Relaxed structures: Fr2RbGaF6

One point defect at a time was put into Fr2RbGaF6: F vacancy; Fr vacancy; Rb-on-Fr antisite. The perfect cell has 30 atoms. Its lattice was held, and the atoms relaxed.

Fr2RbGaF6 (Fm-3m), relaxed in r2SCAN:
{"group": "Fm-3m", "cell": {"a": 9.242}, "sites": [["F", "24e", 0, 0, 0.2937], ["Fr", "8c", 0.25, 0.25, 0.25], ["Ga", "4b", 0, 0, 0.5], ["Rb", "4a", 0, 0, 0]]}

Fr2RbGaF6 (Fm-3m), relaxed in PBEsol:
{"group": "Fm-3m", "cell": {"a": 9.201}, "sites": [["F", "24e", 0, 0, 0.2919], ["Fr", "8c", 0.25, 0.25, 0.25], ["Ga", "4b", 0, 0, 0.5], ["Rb", "4a", 0, 0, 0]]}

A neutral F vacancy in Fr2RbGaF6 (Fm-3m), 30-atom cell, spin-polarized, relaxed in r2SCAN:
{"group": "Fmm2", "cell": {"a": 9.242, "b": 27.725, "c": 9.242}, "sites": [["F", "4a", 0, 0, 0.6315], ["F", "8c", 0, 0.071, 0.8328], ["F", "8c", 0, 0.0978, 0.3318], ["F", "8c", 0, 0.1665, 0.5389], ["F", "8c", 0, 0.1667, 0.1265], ["F", "8c", 0, 0.2353, 0.3328], ["F", "8d", 0.2134, 0, 0.8306], ["F", "16e", 0.2062, 0.1667, 0.3329], ["Fr", "8b", 0.25, 0.25, 0.0829], ["Fr", "16e", 0.2465, 0.0841, 0.5838], ["Ga", "4a", 0, 0, 0.84], ["Ga", "8c", 0, 0.1666, 0.3324], ["Rb", "4a", 0, 0, 0.3363], ["Rb", "8c", 0, 0.1674, 0.8335]]}

A neutral F vacancy in Fr2RbGaF6 (Fm-3m), 30-atom cell, spin-polarized, relaxed in PBEsol:
{"group": "Fmm2", "cell": {"a": 9.201, "b": 27.604, "c": 9.201}, "sites": [["F", "4a", 0, 0, 0.6288], ["F", "8c", 0, 0.0716, 0.8338], ["F", "8c", 0, 0.0971, 0.332], ["F", "8c", 0, 0.1666, 0.5407], ["F", "8c", 0, 0.1667, 0.125], ["F", "8c", 0, 0.2358, 0.3328], ["F", "8d", 0.2153, 0, 0.8315], ["F", "16e", 0.2078, 0.1668, 0.3331], ["Fr", "8b", 0.25, 0.25, 0.083], ["Fr", "16e", 0.2476, 0.084, 0.5836], ["Ga", "4a", 0, 0, 0.8382], ["Ga", "8c", 0, 0.1665, 0.3327], ["Rb", "4a", 0, 0, 0.3351], ["Rb", "8c", 0, 0.1675, 0.8334]]}

A neutral Fr vacancy in Fr2RbGaF6 (Fm-3m), 30-atom cell, spin-polarized, relaxed in r2SCAN:
{"group": "I-4m2", "cell": {"a": 6.535, "c": 27.725}, "sites": [["F", "4e", 0, 0, 0.0952], ["F", "4e", 0, 0, 0.2316], ["F", "4e", 0, 0, 0.4309], ["F", "8g", 0.2059, 0.2059, 0.5], ["F", "16j", 0.2014, 0.2096, 0.8376], ["Fr", "2d", 0, 0.5, 0.75], ["Fr", "4f", 0, 0.5, 0.0846], ["Fr", "4f", 0, 0.5, 0.5819], ["Ga", "2b", 0, 0, 0.5], ["Ga", "4e", 0, 0, 0.164], ["Rb", "2a", 0, 0, 0], ["Rb", "4e", 0, 0, 0.3283]]}

A neutral Fr vacancy in Fr2RbGaF6 (Fm-3m), 30-atom cell, spin-polarized, relaxed in PBEsol:
{"group": "I-4m2", "cell": {"a": 6.506, "c": 27.604}, "sites": [["F", "4e", 0, 0, 0.0943], ["F", "4e", 0, 0, 0.2316], ["F", "4e", 0, 0, 0.4303], ["F", "8g", 0.2076, 0.2076, 0.5], ["F", "16j", 0.2028, 0.2121, 0.8383], ["Fr", "2d", 0, 0.5, 0.75], ["Fr", "4f", 0, 0.5, 0.0845], ["Fr", "4f", 0, 0.5, 0.5819], ["Ga", "2b", 0, 0, 0.5], ["Ga", "4e", 0, 0, 0.1636], ["Rb", "2a", 0, 0, 0], ["Rb", "4e", 0, 0, 0.3279]]}

A neutral Rb-on-Fr antisite in Fr2RbGaF6 (Fm-3m), 30-atom cell, relaxed in r2SCAN:
{"group": "I-4m2", "cell": {"a": 6.535, "c": 27.725}, "sites": [["F", "4e", 0, 0, 0.0994], ["F", "4e", 0, 0, 0.2369], ["F", "4e", 0, 0, 0.4312], ["F", "8g", 0.2065, 0.2065, 0.5], ["F", "16j", 0.2047, 0.2081, 0.1686], ["Fr", "2d", 0, 0.5, 0.75], ["Fr", "4f", 0, 0.5, 0.0842], ["Fr", "4f", 0, 0.5, 0.5841], ["Ga", "2b", 0, 0, 0.5], ["Ga", "4e", 0, 0, 0.1684], ["Rb", "2a", 0, 0, 0], ["Rb", "2c", 0, 0.5, 0.25], ["Rb", "4e", 0, 0, 0.3333]]}

A neutral Rb-on-Fr antisite in Fr2RbGaF6 (Fm-3m), 30-atom cell, relaxed in PBEsol:
{"group": "I-4m2", "cell": {"a": 6.506, "c": 27.604}, "sites": [["F", "4e", 0, 0, 0.0986], ["F", "4e", 0, 0, 0.2373], ["F", "4e", 0, 0, 0.4307], ["F", "8g", 0.2081, 0.2081, 0.5], ["F", "16j", 0.2067, 0.2097, 0.1683], ["Fr", "2d", 0, 0.5, 0.75], ["Fr", "4f", 0, 0.5, 0.084], ["Fr", "4f", 0, 0.5, 0.584], ["Ga", "2b", 0, 0, 0.5], ["Ga", "4e", 0, 0, 0.1682], ["Rb", "2a", 0, 0, 0], ["Rb", "2c", 0, 0.5, 0.25], ["Rb", "4e", 0, 0, 0.3333]]}
